Relaxed structures from a DFT study of these cases:
- solid Ru(C6H5O)(C5H5) (C6H5O has SMILES [O-]C=C1C=CC=C1); molecular crystal, 4 formula units per primitive cell, hypothetical packing copied from the Fe analogue
- gaseous Ru(C6H5O)(C5H5) (C6H5O has SMILES [O-]C=C1C=CC=C1); 4 formula units per primitive cell, hypothetical packing copied from the Fe analogue

They can include metastable forms, forms that only their symmetry keeps from distorting, and reference structures, such as a clean host or a free molecule. Many lattices were held, and may come from another functional.

The crystal (Ru(C6H5O)(C5H5)), relaxed in rev-vdW-DF2 with the lattice free:
{"group": "P2_12_12_1", "cell": {"a": 7.825, "b": 10.551, "c": 10.659}, "sites": [["C", "4a", 0.0376, 0.5451, 0.1781], ["C", "4a", 0.0527, 0.4097, 0.1738], ["C", "4a", 0.0838, 0.9359, 0.9399], ["C", "4a", 0.129, 0.1802, 0.9501], ["C", "4a", 0.1541, 0.8322, 0.0095], ["C", "4a", 0.1568, 0.5908, 0.2696], ["C", "4a", 0.1676, 0.0499, 0.983], ["C", "4a", 0.1806, 0.3719, 0.2629], ["C", "4a", 0.2126, 0.9848, 0.5811], ["C", "4a", 0.2207, 0.1193, 0.5961], ["C", "4a", 0.2447, 0.4841, 0.3225], ["H", "4a", 0.0136, 0.4312, 0.633], ["H", "4a", 0.0196, 0.847, 0.3872], ["H", "4a", 0.0491, 0.1027, 0.3776], ["H", "4a", 0.1194, 0.7329, 0.999], ["H", "4a", 0.1294, 0.9185, 0.6306], ["H", "4a", 0.1454, 0.1744, 0.6627], ["H", "4a", 0.1568, 0.5116, 0.8946], ["H", "4a", 0.1766, 0.6896, 0.2939], ["H", "4a", 0.2028, 0.2516, 0.0058], ["H", "4a", 0.2236, 0.2753, 0.2798], ["O", "4a", 0.0272, 0.215, 0.868], ["Ru", "4a", 0.0295, 0.9653, 0.1389]]}

A free molecule (11 C, 10 H, 1 O and 1 Ru atoms), relaxed in rev-vdW-DF2:
23
pbc="F F F"
H 1.471 1.895 2.273
H -2.485 -1.247 1.019
H -0.218 -1.284 2.497
H -1.871 -2.118 -1.479
H 1.799 -2.199 0.928
H 0.777 -2.705 -1.535
H 1.497 0.693 -2.585
H -1.155 1.228 -2.551
H 2.505 1.253 -0.126
H -1.803 2.13 -0.06
O -0.448 2.56 2.506
C 0.469 2.117 1.82
C -1.502 -1.557 0.671
C -0.303 -1.584 1.455
C -1.177 -2.015 -0.649
C 0.766 -2.057 0.622
C 0.225 -2.325 -0.679
C 0.935 1.063 -1.731
C -0.473 1.35 -1.713
C 1.466 1.351 -0.436
C -0.821 1.822 -0.409
C 0.38 1.833 0.389
Ru -0.036 -0.206 -0.227

A free molecule (11 C, 10 H, 1 O and 1 Ru atoms), relaxed in rev-vdW-DF2:
23
pbc="F F F"
H 2.347 1.484 1.785
H 2.23 0.473 -1.653
H 0.226 2.283 -1.921
H 1.158 -2.006 -1.837
H -2.096 0.915 -2.249
H -1.521 -1.736 -2.198
H -2.605 0.903 1.345
H -2.115 -1.757 1.341
H -0.247 2.198 1.723
H 0.561 -2.124 1.723
O 2.953 -0.454 2.02
C 2.081 0.398 1.874
C 1.178 0.244 -1.807
C 0.117 1.201 -1.939
C 0.61 -1.069 -1.897
C -1.11 0.478 -2.112
C -0.805 -0.925 -2.086
C -1.63 0.437 1.468
C -1.369 -0.975 1.469
C -0.39 1.121 1.661
C 0.032 -1.176 1.667
C 0.648 0.122 1.795
Ru -0.253 -0.038 -0.172
